Relaxed surfaces of Ca3Li4Ge2N6 (C2/m)

Miller indices refer to the conventional cell with roughly a = 6.0 Å, b = 10.2 Å, c = 5.7 Å, beta = 92.0°. A slab's termination, or an adsorbate's site, needn't be the most stable one. Unless it was free, the lattice is the bulk crystal's, which may come from another functional.

A (20-1) slab (12 Ca, 8 Ge, 16 Li and 24 N atoms), relaxed in r2SCAN:
60
Lattice="8.215 0 0 1.8941 7.9937 0 0 0 24.6594" pbc="T T F"
Li 5.38 1.874 7.604
Li 3.064 4.803 7.604
Ge 9.271 7.331 7.941
N 9.475 5.514 8.088
N 7.55 7.948 8.088
Ca 3.038 0.127 8.249
Ca 0.824 2.927 8.249
Ca 7.054 5.578 8.196
N 0.54 0.427 8.43
N 3.481 2.753 8.352
N 6.611 3.238 8.615
N 4.675 5.686 8.615
Ge 4.91 3.883 9.032
Li 6.846 1.284 9.243
Li 2.828 6.366 9.243
Ge 3.078 2.434 10.23
Li 9.318 5.075 10.17
Li 7.087 7.897 10.17
N 3.311 0.622 10.648
N 1.369 3.078 10.648
N 4.498 3.557 10.932
Ca 0.917 0.725 10.964
Ca 7.126 3.344 11
N 7.454 5.895 11.048
Ca 4.897 6.163 11
N 6.736 0.833 11.285
N 2.363 6.362 11.285
Ge 8.877 7.02 11.698
Li 4.852 1.568 11.782
Li 2.645 4.359 11.782
Li 3.197 0.26 12.877
Li 0.99 3.051 12.877
Ge 7.073 5.593 12.961
N 7.321 3.786 13.374
N 5.372 6.251 13.374
N 8.496 6.718 13.611
N 1.343 1.062 13.727
Ca 6.93 1.275 13.66
Ca 4.924 3.894 13.695
Ca 2.838 6.45 13.66
N 4.472 1.541 14.011
N 2.531 3.997 14.011
Ge 2.764 2.185 14.43
Li 8.863 4.716 14.49
Li 6.632 7.537 14.49
Li 7.21 3.335 15.416
Li 4.907 6.247 15.416
Ge 0.931 0.736 15.628
N 7.445 1.381 16.045
N 3.06 6.926 16.045
N 5.301 4.192 16.23
N 2.36 1.866 16.308
Ca 5.017 1.692 16.41
Ca 2.803 4.492 16.41
Ca 8.897 7.035 16.463
N 8.4 4.665 16.571
N 6.476 7.098 16.571
Ge 6.68 5.282 16.718
Li 8.676 2.745 17.055
Li 4.671 7.81 17.055

A (001) slab (6 Ca, 4 Ge, 8 Li and 12 N atoms), relaxed in r2SCAN:
30
Lattice="5.9116 0 0 -2.8721 5.167 0 0 0 25.1092" pbc="T T F"
Li 3.582 2.675 7.401
Li 0.598 4.43 7.401
Ge 0.529 0.899 7.734
N 2.329 0.9 8.125
N -0.345 2.473 8.125
N 2.663 4.528 8.129
Ca 1.622 2.758 9.547
Ca 4.355 0.988 9.717
Ca -1.252 4.287 9.717
N 3.426 2.745 11.161
N 0.735 4.328 11.161
N 0.425 0.723 11.393
Ge 2.494 4.24 11.8
Li 2.565 0.879 11.853
Li -0.478 2.669 11.853
Ge 0.545 0.927 13.309
Li 3.517 2.498 13.256
Li 0.474 4.288 13.256
N 2.614 4.444 13.716
N 2.304 0.839 13.949
N -0.386 2.422 13.949
Ca 4.292 0.88 15.392
Ca -1.316 4.179 15.392
Ca 1.417 2.409 15.562
N 0.376 0.639 16.98
N 3.385 2.694 16.985
N 0.71 4.267 16.985
Ge 2.511 4.269 17.375
Li 2.441 0.737 17.708
Li -0.542 2.492 17.708
